Be4MgTe5 (I-4m2)

Be4MgTe5 was built from Be4CdTe5 (I-4m2; itself a constructed crystal) by replacing Cd by Mg.

We optimised the atoms and lattice with plane-wave r2SCAN in VASP, keeping the symmetry. We then ran the hybrid HSE06 (VASP) on the result. For comparison we relaxed it with PBEsol (VASP) and the machine-learned potential PET-OMat-S+D3(BJ).

Computing times, on virtual CPUs of a shared AMD EPYC server
Method | k-points | One run
r2SCAN (VASP) | 6×6×6 | 4.1 min on 2 CPUs
PBEsol (VASP) | 6×6×6 | 81 s on 1 CPU
mBJ (VASP) | 6×6×6 | 36 min on 1 CPU
PBEsol0 (VASP) | 4×4×4 | 4.5 min on 16 CPUs
HSE06 (VASP) | 4×4×4 | 5.3 min on 16 CPUs
PET-OMat-S+D3(BJ) | n/a | under 1 s on 1 CPU
One run is the wall time to compute the 10-atom cell from scratch, at fixed geometry with those k-points, plus any analysis of its bands, orbitals and charges, which differs between methods. Semilocal runs correct the energies, forces and stresses of HSE06 (VASP) for a coarse k-mesh, and a single run's time leaves them out.

Spin-orbit coupling is left out of the properties listed below, though the crystal holds Te. Optical values are for the mean permittivity over polarisations, from direct transitions, broadened by 0.1 eV or more, and lack excitons, local fields and phonons. They have a k-mesh of their own (8×8×8), which can leave them a few per cent off. For HSE06 they come from the transitions of r2SCAN, all moved by the difference between the direct gaps, which can jump by a few tenths of an eV where that gap changes its k-point or its bands. The onset of absorption is not the band gap. In tests on known crystals, it was typically 23% too low in PBEsol and 8% too low in r2SCAN, but 9% too high with the hybrid HSE06. In tests on transparent crystals, the index at 589 nm was typically 11% too high in PBEsol and 6% too high in r2SCAN, and 3 or 4% off with the hybrid HSE06. The HSE06 k-mesh is coarse, which can put its gap about 0.05 eV off.

The crystal is tetragonal (I-4m2). Its primitive cell in extended XYZ format, in Å:
10
Lattice="0 -4.084 0 -4.084 0 0 2.042 -2.042 -14.7989" pbc="T T T"
Be -2.042 -2.042 -8.792
Be 0 -4.084 -6.007
Be -2.042 -2.042 -3.216
Be 0 -4.084 -11.583
Mg 0 0 0
Te 0 -2.042 -7.399
Te 0 -2.042 -12.966
Te 0 -2.042 -1.833
Te -2.042 -4.084 -10.186
Te -2.042 -4.084 -4.613

Mg has 4 Te at 2.74 Å; Be has 4 Te at 2.47 Å.

At 0 K, PBEsol finds no imaginary vibration at the zone centre.

Property | r2SCAN | HSE06 | PBEsol | PET-OMat-S+D3(BJ)
Band gap (eV) | 2.37 | 2.72 | 1.81 | n/a
Formation energy (eV/atom) | −0.548 | n/a | −0.407 | −0.382
Volume per atom (Å³) | 24.68 | n/a | 24.10 | 23.74
Onset of strong absorption (10 per μm), in eV | 3.90 | 4.22 | 3.36 | n/a
Reflectance at 589 nm (%) | 21.9 | 20.6 | 25.7 | n/a
Refractive index at 589 nm | 2.76 | 2.66 | 3.05 | n/a

In r2SCAN the gap is indirect; the valence edge is mainly Te p; the conduction edge is mainly Be p and Te s.